Relaxed structures from a DFT study of an O vacancy near the interface of Al2O3 on cation-terminated In0.5Ga0.5As(001)

They can include metastable forms and reference structures, such as a clean host or a free molecule. Learned potentials proposed many of the starting structures, and made any amorphous part.

A reaction's end (Al58As48Ga28H4In28O97, charge +2), relaxed in r2SCAN:
263
Lattice="11.849 0 0 0 11.7451 0 0.4268 0.5867 31.418" pbc="T T T"
In 6.473 5.581 0.049
O 7.973 10.563 0.035
In 0.458 0.087 0.058
Ga 9.086 3.092 0.219
Ga 2.604 3.36 0.238
In 11.485 6.49 0.26
In 6.192 11.696 0.427
Ga 2.933 9.102 0.803
Ga 9.024 9.236 0.85
As 4.368 4.706 1.533
As 7.639 1.727 1.685
As 10.264 4.684 1.702
As 7.539 7.451 1.718
As 1.683 1.662 1.792
As 1.575 7.422 1.802
As 10.574 10.748 1.888
As 4.444 10.564 1.952
In 5.931 3.226 3.097
In 0.064 3.181 3.162
Ga 3.12 6.065 3.217
Ga 9.039 0.313 3.257
Ga 8.885 6.068 3.255
In 6.018 8.929 3.295
In 0.117 9.078 3.314
Ga 3.028 0.321 3.353
As 1.707 4.613 4.645
As 7.651 10.503 4.638
As 4.468 1.756 4.711
As 10.321 1.803 4.728
As 7.531 4.609 4.688
As 4.356 7.57 4.742
As 10.318 7.552 4.671
As 1.716 10.531 4.77
In 6.057 0.225 6.147
In 0.113 6.109 6.134
Ga 8.986 9.05 6.149
In 11.921 0.283 6.175
Ga 3.059 3.191 6.169
Ga 8.939 3.213 6.193
In 5.998 6.113 6.191
Ga 3.052 9.073 6.234
As 1.692 1.738 7.638
As 7.611 1.716 7.648
As 10.343 4.668 7.623
As 1.673 7.59 7.645
As 7.608 7.609 7.627
As 4.443 10.542 7.648
As 10.332 10.527 7.62
As 4.403 4.651 7.65
Ga 3.062 0.268 9.1
Ga 8.987 0.25 9.107
In 6.017 3.196 9.121
In 11.933 3.199 9.117
Ga 3.049 6.129 9.102
Ga 8.992 6.148 9.085
In 6.02 9.068 9.131
In 11.92 9.067 9.109
As 4.416 1.734 10.58
As 10.352 1.712 10.587
As 1.669 4.701 10.572
As 7.632 4.692 10.561
As 4.425 7.569 10.579
As 10.347 7.583 10.589
As 7.626 10.538 10.585
As 1.672 10.551 10.554
In 6.063 0.307 12.045
Ga 3.04 3.23 12.001
Ga 9.002 3.231 12.021
Ga 3.021 9.048 11.98
Ga 8.974 9.046 12.038
In 11.948 0.253 12.084
In 6.06 6.147 12.079
In 11.952 6.15 12.102
As 4.408 10.514 13.379
As 1.669 1.822 13.493
As 7.645 1.818 13.511
As 4.424 4.661 13.49
As 10.323 10.491 13.515
As 10.37 4.648 13.561
As 7.663 7.598 13.587
As 1.68 7.661 13.566
Ga 3.083 0.281 14.765
Ga 9.011 0.303 14.91
Ga 3.076 6.137 14.932
In 6.004 9.149 14.911
In 5.985 3.215 15.012
In 11.948 3.223 15.108
Ga 9.029 6.082 15.068
In 11.826 9.016 15.083
As 1.625 10.723 16.244
As 4.506 1.504 16.346
As 7.486 10.766 16.338
As 4.511 7.58 16.399
As 10.387 1.6 16.517
As 7.648 4.576 16.538
As 1.787 4.731 16.486
As 10.388 7.461 16.698
Ga 2.916 9.069 17.432
Ga 3.093 2.958 17.636
Ga 8.785 9.136 17.553
In 6.449 6.499 17.803
In 0.453 0.527 18.043
Ga 8.894 2.872 17.983
O 1.557 8.007 18.192
In 6.095 0.423 18.254
In 0.491 6.213 18.274
O 7.42 8.189 18.476
O 1.667 2.158 18.624
O 7.845 1.554 18.919
O 4.357 3.403 18.979
H 9.656 3.736 19.026
O 2.852 10.024 19.127
O 8.797 10.191 19.195
O 4.361 0.736 19.63
O 3.434 6.126 19.615
Al 1.404 8.977 19.632
O 5.762 10.277 19.739
O 0.818 4.702 19.773
Al 4.623 4.92 19.802
O 6.108 5.922 19.827
Al 7.263 9.348 19.817
O 11.567 9.371 19.899
O 11.692 11.807 19.989
Al 1.202 3.028 20.081
Al 10.263 10.651 20.164
Al 4.076 10.816 20.158
O 11.828 7.006 20.51
Al 4.377 2.302 20.556
Al 8.042 1.548 20.709
O 11.495 2.582 20.803
O 6.278 2.269 20.915
O 2.327 8.363 21.025
O 9.615 0.555 21.129
O 2.663 3.036 21.107
Al 3.21 6.889 21.116
Al 0.565 5.582 21.261
O 7.27 8.289 21.306
O 4.832 4.146 21.422
Al 6.269 6.808 21.381
Al 11.054 8.342 21.386
O 8.589 3.152 21.484
O 9.69 9.56 21.492
Al 11.459 0.931 21.615
O 3.229 10.685 21.831
Al 10.336 3.384 21.934
Al 6.724 3.735 21.868
O 7.367 12.057 21.923
O 2.2 5.737 22.072
O 4.673 7.011 22.125
O 4.313 1.311 22.198
O 7.115 5.476 22.249
O 11.102 4.96 22.263
O 1.276 1.002 22.363
Al 3.176 4.184 22.455
Al 2.196 9.316 22.509
Al 5.996 1.204 22.591
O 9.895 7.394 22.591
Al 8.574 8.629 22.58
O 0.38 9.041 22.58
H 8.009 5.471 22.662
Al 2.89 0.438 22.786
Al 8.998 11.673 22.771
O 10.866 11.52 23.117
O 11.071 2.374 23.222
O 6.474 2.863 23.409
H 9.084 4.76 23.5
O 1.743 3.773 23.636
Al 10.242 5.962 23.56
O 8.472 10.189 23.595
O 3.008 8.268 23.729
Al 1.076 2.114 23.781
O 4.282 4.895 23.772
Al 11.773 10.219 23.816
O 8.844 1.345 23.903
Al 3.969 6.731 24.002
O 7.727 7.904 24.084
O 1.74 10.448 24.077
O 6.197 0.601 24.372
O 2.787 1.292 24.366
O 11.79 6.368 24.437
Al 7.364 1.92 24.598
Al 1.283 5.156 24.678
Al 10.348 1.721 24.829
O 5.324 7.217 25.035
Al 7.846 9.422 24.992
Al 5.229 4.354 25.124
Al 2.504 9.238 25.116
O 6.93 4.873 25.229
Al 7.109 6.649 25.155
O 10.985 9.354 25.196
O 12.107 1.555 25.254
O 2.671 6.06 25.274
O 9.071 6.141 25.411
O 6.2 9.769 25.468
Al 11.726 7.745 25.634
O 10.267 3.462 25.691
Al 8.603 4.241 25.849
Al 5.974 11.45 25.849
Al 3.6 1.466 25.902
O 4.737 2.868 25.948
O 7.876 2.579 26.113
O 1.386 8.393 26.169
O 9.723 12.173 26.153
O 1.089 4.379 26.273
Al 5.31 8.497 26.443
O 3.673 9.203 26.38
O 8.675 9.491 26.551
O 4.509 11.889 26.617
Al 10.313 10.444 26.674
O 4.682 5.226 26.756
Al 0.691 1.048 26.851
O 6.879 7.236 26.916
Al 11.486 3.666 27.023
Al 2.713 5.17 26.962
O 11.201 6.724 26.992
O 12.083 11.143 27.001
Al 9.487 6.389 27.125
O 2.336 1.532 27.156
O 6.915 12.087 27.209
Al 8.485 1.202 27.329
O 8.906 4.806 27.549
Al 2.601 8.192 27.542
Al 4.893 3.618 27.696
O 11.453 2.072 27.821
Al 7.798 8.656 27.945
Al 5.755 6.163 27.986
O 2.005 6.523 27.965
O 4.368 7.522 27.983
O 3.152 3.851 28.129
O 6.094 9.333 28.064
O 10.82 9.446 28.206
O 6.352 4.486 28.412
Al 12.189 6.23 28.404
O 8.999 7.373 28.424
Al 5.378 12.196 28.387
O 4.907 2.136 28.573
O 11.788 4.523 28.607
Al 12.191 10.438 28.616
O 8.773 2.439 28.681
O 1.933 9.53 28.677
O 9.293 11.877 28.676
Al 3.049 2.015 28.788
Al 8.033 4.023 28.881
O 3.691 11.926 29.147
Al 10.459 1.43 29.215
Al 5.231 8.42 29.309
O 8.395 9.389 29.446
Al 10.062 8.416 29.464
O 6.157 6.954 29.632
O 11.495 7.162 29.651
Al 3.031 10.467 29.725
Al 8.127 11.067 29.72
O 11.746 11.809 29.682
O 6.493 11.796 29.769
O 1.672 2.191 29.892
Al 0.572 3.574 30.023
O 4.198 9.285 30.396
O 10.85 2.706 30.547
O 8.266 4.639 30.54
H 4.027 3.357 30.608
O 1.427 4.726 31.036
O 10.482 8.764 31.162
O 2.168 10.744 31.217

A reaction's end (Al58As48Ga28H4In28O97, charge +2), relaxed in r2SCAN:
263
Lattice="11.849 0 0 0 11.7451 0 0.4268 0.5867 31.418" pbc="T T T"
O 7.925 10.582 0.046
In 0.429 0.088 0.096
In 6.547 5.564 0.064
Ga 9.121 3.124 0.154
Ga 2.714 3.244 0.318
In 6.167 0.034 0.387
In 11.4 6.67 0.391
Ga 2.931 9.202 0.872
Ga 8.98 9.292 0.884
As 4.401 4.716 1.537
As 7.651 1.785 1.649
As 10.269 4.71 1.7
As 7.543 7.466 1.746
As 1.585 7.495 1.845
As 1.668 1.636 1.869
As 10.555 10.774 1.924
As 4.468 10.647 1.988
In 5.947 3.248 3.103
In 0.073 3.222 3.161
Ga 3.128 6.088 3.209
Ga 9.027 0.372 3.254
Ga 8.889 6.078 3.272
In 6.018 8.971 3.296
Ga 3.03 0.341 3.411
In 0.112 9.121 3.361
As 1.714 4.648 4.646
As 7.653 10.544 4.637
As 4.478 1.795 4.731
As 10.318 1.849 4.729
As 7.531 4.629 4.704
As 4.355 7.602 4.737
As 10.312 7.575 4.685
As 1.717 10.555 4.815
In 0.115 6.136 6.133
Ga 8.981 9.084 6.144
In 6.056 0.252 6.151
In 11.91 0.325 6.174
Ga 3.063 3.228 6.169
Ga 8.938 3.239 6.202
In 5.994 6.146 6.181
Ga 3.049 9.085 6.248
As 1.689 1.773 7.631
As 4.402 4.687 7.647
As 10.34 4.698 7.623
As 7.601 7.641 7.618
As 4.439 10.568 7.648
As 10.327 10.56 7.614
As 7.608 1.741 7.653
As 1.668 7.61 7.654
Ga 3.053 0.298 9.086
Ga 8.982 0.275 9.098
In 6.011 3.227 9.108
In 11.928 3.227 9.106
Ga 3.045 6.151 9.098
Ga 8.984 6.18 9.071
In 6.013 9.092 9.119
In 11.912 9.099 9.097
As 7.623 4.724 10.548
As 1.663 10.583 10.541
As 10.345 1.739 10.572
As 4.406 1.765 10.564
As 1.662 4.725 10.562
As 4.418 7.595 10.567
As 10.335 7.617 10.573
As 7.619 10.56 10.569
In 6.053 0.332 12.011
Ga 3.031 3.256 11.985
Ga 8.993 3.256 11.993
Ga 3.01 9.072 11.952
Ga 8.959 9.07 12.021
In 11.938 0.283 12.066
In 6.047 6.173 12.065
In 11.942 6.18 12.07
As 4.404 10.535 13.342
As 1.659 1.85 13.475
As 7.632 1.841 13.476
As 4.407 4.691 13.474
As 10.361 4.676 13.525
As 1.667 7.687 13.535
As 10.305 10.521 13.491
As 7.645 7.627 13.574
Ga 3.079 0.298 14.718
Ga 8.992 0.335 14.877
Ga 3.052 6.167 14.908
In 5.984 9.183 14.893
In 5.967 3.226 14.97
Ga 9.008 6.091 15.024
In 11.807 9.036 15.037
In 11.947 3.273 15.076
As 1.613 10.734 16.188
As 4.499 1.506 16.302
As 7.478 10.797 16.32
As 4.485 7.614 16.373
As 10.365 1.649 16.466
As 7.642 4.574 16.491
As 1.759 4.785 16.473
As 10.359 7.485 16.65
Ga 2.88 9.09 17.409
Ga 8.763 9.148 17.519
Ga 3.078 2.978 17.553
In 6.436 6.5 17.722
In 0.435 0.565 17.94
Ga 8.891 2.897 17.967
In 6.101 0.452 18.236
O 1.503 8.052 18.189
In 0.402 6.263 18.254
O 7.395 8.188 18.425
O 1.619 2.214 18.523
O 7.883 1.556 18.916
O 4.356 3.352 18.898
H 9.645 3.779 19
O 2.801 10.089 19.092
O 8.777 10.177 19.185
O 3.474 6.076 19.386
O 4.388 0.731 19.606
Al 1.34 9.078 19.588
Al 4.646 4.869 19.7
O 6.176 5.806 19.743
O 5.718 10.229 19.701
O 0.718 4.762 19.753
Al 7.232 9.339 19.775
O 11.491 9.402 19.9
O 11.686 11.846 19.896
Al 1.165 3.093 19.973
Al 10.233 10.701 20.126
Al 4.066 10.814 20.129
Al 4.38 2.309 20.518
O 11.694 7.016 20.505
Al 8.059 1.55 20.711
O 11.483 2.648 20.745
Al 3.09 6.866 20.832
O 6.311 2.28 20.909
O 2.255 8.372 20.937
O 2.598 2.995 21.02
O 9.676 0.528 21.153
Al 6.274 6.753 21.237
O 7.283 8.233 21.226
O 4.785 4.094 21.313
Al 0.408 5.595 21.28
Al 11.007 8.391 21.39
Al 11.488 1.008 21.499
O 8.596 3.175 21.484
O 9.621 9.696 21.561
O 4.602 7.073 21.804
O 3.231 10.665 21.813
O 7.355 11.959 21.79
Al 10.32 3.359 21.944
Al 6.73 3.797 21.862
O 2.142 5.735 21.877
O 4.322 1.312 22.148
O 1.253 0.919 22.337
Al 3.043 4.161 22.339
O 10.941 4.968 22.351
O 6.898 5.562 22.42
Al 6.022 1.178 22.503
O 0.362 9.089 22.527
Al 2.174 9.301 22.465
O 9.934 7.443 22.585
Al 8.522 8.55 22.567
Al 8.951 11.386 22.659
Al 2.91 0.438 22.759
O 11.046 2.211 23.12
O 6.604 2.822 23.356
O 10.798 11.399 23.384
O 4.09 4.931 23.544
Al 3.962 6.74 23.487
O 1.652 3.744 23.591
O 2.925 8.149 23.634
O 8.326 10.019 23.64
Al 10.354 6.117 23.726
O 8.831 1.092 23.772
Al 1.063 2.06 23.761
Al 11.829 10.111 23.909
O 7.643 7.709 23.984
Al 6.747 6.244 24.108
O 1.779 10.329 24.105
H 8.96 4.787 24.168
O 6.198 0.559 24.266
O 2.782 1.32 24.321
O 12.055 6.293 24.41
Al 10.437 1.048 24.536
Al 7.455 1.788 24.494
H 6.533 3.978 24.498
O 5.195 6.828 24.712
Al 1.358 4.996 24.845
Al 7.769 9.147 25.043
O 6.545 4.764 25.101
Al 2.472 9.037 25.109
O 12.093 1.396 25.181
Al 4.56 4.984 25.301
O 9.795 6.869 25.31
O 11.063 9.288 25.268
O 2.837 5.736 25.482
O 6.15 9.697 25.515
Al 11.616 7.558 25.695
O 10.588 3.753 25.796
Al 8.912 4.043 25.752
Al 5.992 11.43 25.759
Al 3.599 1.613 25.87
O 8.056 2.513 25.938
O 4.447 3.211 25.959
O 9.746 12.012 26.109
O 1.381 8.196 26.19
O 3.647 9.122 26.355
O 1.232 4.242 26.455
O 4.556 12.001 26.505
O 8.649 9.413 26.557
Al 10.332 10.311 26.652
Al 0.71 1.005 26.812
Al 5.301 8.667 26.756
Al 9.557 6.493 27.019
O 6.663 7.427 27.033
O 12.101 11.106 27.027
O 2.34 1.54 27.141
O 4.589 5.419 27.105
O 6.969 12.098 27.101
Al 11.604 3.663 27.183
O 8.692 4.99 27.231
O 11.309 6.58 27.178
Al 8.564 1.183 27.263
Al 2.666 5.109 27.257
Al 2.567 8.173 27.624
O 11.507 2.015 27.828
Al 4.898 3.698 27.753
Al 7.76 8.648 27.974
Al 5.789 6.269 28.128
O 2.013 6.514 28.177
O 4.305 7.734 28.201
O 10.816 9.413 28.229
O 6.064 9.546 28.231
Al 5.434 12.195 28.307
O 3.178 3.817 28.379
O 8.988 7.359 28.398
O 4.96 2.129 28.463
O 8.88 2.576 28.478
O 6.373 4.552 28.484
Al 12.202 6.195 28.619
Al 12.177 10.428 28.642
Al 8.089 4.13 28.731
O 1.925 9.542 28.733
O 9.269 11.957 28.706
Al 3.091 1.968 28.787
O 11.856 4.471 28.78
O 3.749 11.905 29.092
Al 10.524 1.412 29.216
Al 10.029 8.403 29.484
Al 5.248 8.545 29.475
O 8.398 9.4 29.454
O 6.186 7.069 29.746
Al 8.126 11.088 29.723
O 11.714 11.77 29.725
O 6.533 11.893 29.735
O 11.424 7.148 29.791
Al 3.036 10.504 29.757
O 1.713 2.078 29.932
Al 0.672 3.495 30.134
O 8.379 4.695 30.424
O 4.213 9.397 30.548
O 10.888 2.651 30.582
H 4.157 3.107 30.785
O 1.55 4.602 31.144
O 10.448 8.851 31.179
O 2.175 10.81 31.245

A reaction's end (Al58As48Ga28H4In28O97, charge +2), relaxed in r2SCAN:
263
Lattice="11.849 0 0 0 11.7451 0 0.4268 0.5867 31.418" pbc="T T T"
In 0.459 0.076 0.043
In 6.481 5.58 0.027
O 7.948 10.506 0.02
Ga 9.089 3.089 0.187
Ga 2.597 3.349 0.217
In 11.478 6.469 0.207
In 6.193 11.676 0.407
Ga 2.94 9.086 0.798
Ga 9.026 9.196 0.82
As 4.369 4.696 1.51
As 7.64 1.717 1.654
As 10.268 4.675 1.681
As 7.542 7.431 1.716
As 1.681 1.654 1.778
As 1.565 7.404 1.775
As 4.446 10.557 1.946
As 10.566 10.725 1.859
In 0.063 3.175 3.147
In 5.93 3.214 3.072
Ga 9.039 0.3 3.229
Ga 3.116 6.055 3.194
Ga 8.891 6.053 3.245
Ga 3.027 0.315 3.339
In 6.021 8.921 3.284
In 0.116 9.064 3.29
As 1.705 4.609 4.634
As 7.651 10.5 4.627
As 4.466 1.754 4.699
As 10.317 1.792 4.71
As 7.529 4.595 4.675
As 10.318 7.546 4.661
As 4.351 7.562 4.727
As 1.71 10.522 4.754
In 6.055 0.223 6.135
In 0.113 6.106 6.124
Ga 8.986 9.047 6.138
In 11.919 0.278 6.16
Ga 3.058 3.19 6.158
Ga 8.937 3.203 6.18
In 5.997 6.107 6.174
Ga 3.049 9.068 6.22
As 1.688 1.736 7.628
As 7.606 1.713 7.643
As 4.4 4.651 7.644
As 10.338 4.665 7.614
As 1.671 7.59 7.639
As 7.603 7.607 7.616
As 4.438 10.541 7.638
As 10.329 10.527 7.614
Ga 3.058 0.27 9.093
Ga 8.983 0.252 9.101
In 6.014 3.197 9.115
In 11.931 3.201 9.108
Ga 3.047 6.132 9.097
Ga 8.989 6.149 9.077
In 6.016 9.069 9.12
In 11.919 9.07 9.103
As 4.41 1.739 10.58
As 10.347 1.719 10.584
As 1.664 4.706 10.57
As 7.626 4.699 10.559
As 4.42 7.577 10.578
As 10.344 7.587 10.585
As 7.619 10.541 10.581
As 1.668 10.558 10.553
In 6.058 0.311 12.043
Ga 3.036 3.24 12.002
Ga 8.999 3.24 12.018
Ga 3.017 9.057 11.98
Ga 8.97 9.052 12.034
In 11.946 0.266 12.081
In 6.054 6.155 12.079
In 11.951 6.159 12.102
As 4.402 10.523 13.386
As 1.661 1.838 13.499
As 7.638 1.83 13.51
As 4.414 4.676 13.498
As 10.318 10.502 13.512
As 10.364 4.66 13.566
As 7.658 7.609 13.589
As 1.679 7.671 13.572
Ga 3.078 0.299 14.768
Ga 9.005 0.315 14.904
In 5.995 9.152 14.917
In 5.978 3.227 15.012
Ga 3.072 6.154 14.951
In 11.945 3.245 15.119
Ga 9.025 6.098 15.071
In 11.823 9.033 15.081
As 1.619 10.739 16.248
As 7.475 10.785 16.331
As 4.497 1.526 16.356
As 4.523 7.58 16.428
As 10.373 1.618 16.521
As 7.645 4.587 16.543
As 1.771 4.762 16.513
As 10.383 7.482 16.703
Ga 2.922 9.085 17.428
Ga 8.773 9.154 17.543
Ga 3.094 2.993 17.644
In 6.463 6.489 17.853
In 0.448 0.562 18.04
Ga 8.884 2.897 17.99
O 1.556 8.039 18.205
In 6.104 0.449 18.253
In 0.472 6.253 18.309
O 7.42 8.198 18.482
O 1.651 2.203 18.624
O 7.817 1.611 18.947
O 4.357 3.434 18.993
H 9.661 3.751 19.034
O 2.853 10.08 19.116
O 8.774 10.227 19.177
O 4.389 0.775 19.64
O 3.448 6.149 19.589
Al 1.403 9.057 19.61
O 5.753 10.296 19.724
O 0.75 4.746 19.834
Al 4.631 4.946 19.823
Al 7.248 9.367 19.81
O 6.164 5.88 19.91
O 11.553 9.417 19.861
O 11.661 11.858 19.993
Al 1.189 3.072 20.08
Al 10.238 10.711 20.131
Al 4.083 10.854 20.154
Al 4.376 2.341 20.565
O 11.761 7.031 20.555
Al 7.995 1.648 20.74
O 11.492 2.624 20.815
O 6.264 2.389 20.969
O 2.29 8.396 21.001
O 2.64 3.056 21.102
Al 3.15 6.906 21.081
O 9.592 0.637 21.156
Al 0.465 5.609 21.329
O 7.253 8.313 21.302
Al 6.246 6.819 21.443
Al 11.061 8.436 21.369
O 8.56 3.258 21.511
O 4.775 4.202 21.453
O 9.677 9.646 21.469
Al 11.431 0.965 21.637
O 3.232 10.714 21.823
Al 10.31 3.381 21.91
O 7.331 12.111 21.907
Al 6.659 3.896 21.975
O 2.145 5.762 22.07
O 4.6 7.039 22.093
O 4.29 1.35 22.191
O 1.253 1.012 22.374
O 10.926 5.003 22.371
Al 3.133 4.199 22.451
Al 8.574 8.682 22.539
O 0.385 9.162 22.541
Al 2.198 9.35 22.494
Al 5.972 1.263 22.59
O 6.964 5.649 22.606
O 9.95 7.517 22.593
Al 2.88 0.461 22.79
Al 8.953 11.69 22.765
O 11.032 2.382 23.218
O 10.829 11.567 23.172
O 6.454 2.885 23.449
O 1.679 3.804 23.612
Al 10.336 6.18 23.625
O 8.433 10.198 23.585
H 8.567 4.029 23.655
O 2.96 8.271 23.711
Al 1.064 2.129 23.789
O 4.228 4.867 23.79
Al 11.799 10.285 23.829
O 8.794 1.327 23.931
H 9.212 3.767 23.929
Al 3.891 6.717 23.953
O 7.813 7.877 24.037
O 1.776 10.486 24.089
Al 6.928 6.408 24.339
O 6.136 0.59 24.358
O 2.782 1.343 24.357
O 11.923 6.502 24.379
Al 7.305 1.888 24.632
Al 1.293 5.182 24.687
Al 10.339 1.626 24.824
O 5.346 7.149 24.854
Al 7.862 9.361 24.981
O 9.288 5.912 25.113
Al 2.547 9.258 25.116
O 12.107 1.514 25.238
Al 5.195 4.361 25.16
O 6.924 4.858 25.222
O 11.01 9.375 25.178
O 2.672 6.078 25.288
O 6.213 9.722 25.413
Al 11.801 7.813 25.64
O 10.244 3.349 25.722
Al 8.58 4.168 25.824
Al 5.959 11.392 25.826
Al 3.612 1.459 25.893
O 4.738 2.861 25.962
O 7.824 2.55 26.136
O 1.427 8.463 26.202
O 9.72 12.141 26.163
O 1.068 4.378 26.255
O 3.754 9.097 26.331
Al 5.398 8.399 26.369
O 8.689 9.465 26.526
O 4.492 11.85 26.587
Al 10.313 10.425 26.669
Al 0.709 1.024 26.841
O 4.67 5.228 26.757
Al 9.435 6.42 26.909
O 11.175 6.736 26.895
O 6.819 7.279 26.927
Al 11.479 3.62 27.008
Al 2.714 5.167 26.978
O 12.097 11.125 26.989
O 2.346 1.524 27.143
O 6.908 12.054 27.176
Al 8.471 1.188 27.33
O 8.856 4.866 27.439
Al 2.649 8.169 27.548
Al 4.897 3.615 27.712
O 11.486 2.04 27.823
O 1.963 6.516 27.934
Al 7.756 8.614 27.909
Al 5.79 6.175 27.966
O 4.345 7.48 28.04
O 3.149 3.841 28.131
O 6.068 9.372 28.058
O 10.83 9.438 28.185
Al 12.134 6.216 28.331
O 9.023 7.364 28.283
O 6.357 4.486 28.406
Al 5.376 12.161 28.365
O 4.911 2.111 28.553
O 8.817 2.477 28.625
O 11.759 4.506 28.574
Al 12.209 10.417 28.603
O 1.96 9.518 28.67
O 9.266 11.885 28.693
Al 3.055 1.994 28.781
Al 8.061 4.059 28.826
O 3.69 11.912 29.133
Al 10.467 1.414 29.203
Al 5.239 8.423 29.297
Al 10.044 8.377 29.401
O 8.39 9.341 29.407
O 6.198 6.973 29.63
O 11.465 7.132 29.601
Al 3.044 10.454 29.727
Al 8.112 11.017 29.703
O 11.748 11.784 29.67
O 6.494 11.782 29.751
O 1.675 2.178 29.88
Al 0.57 3.563 29.991
O 4.214 9.282 30.407
O 10.855 2.69 30.531
O 8.298 4.654 30.495
H 4.026 3.341 30.595
O 1.421 4.714 31.009
O 10.465 8.726 31.114
O 2.175 10.736 31.214
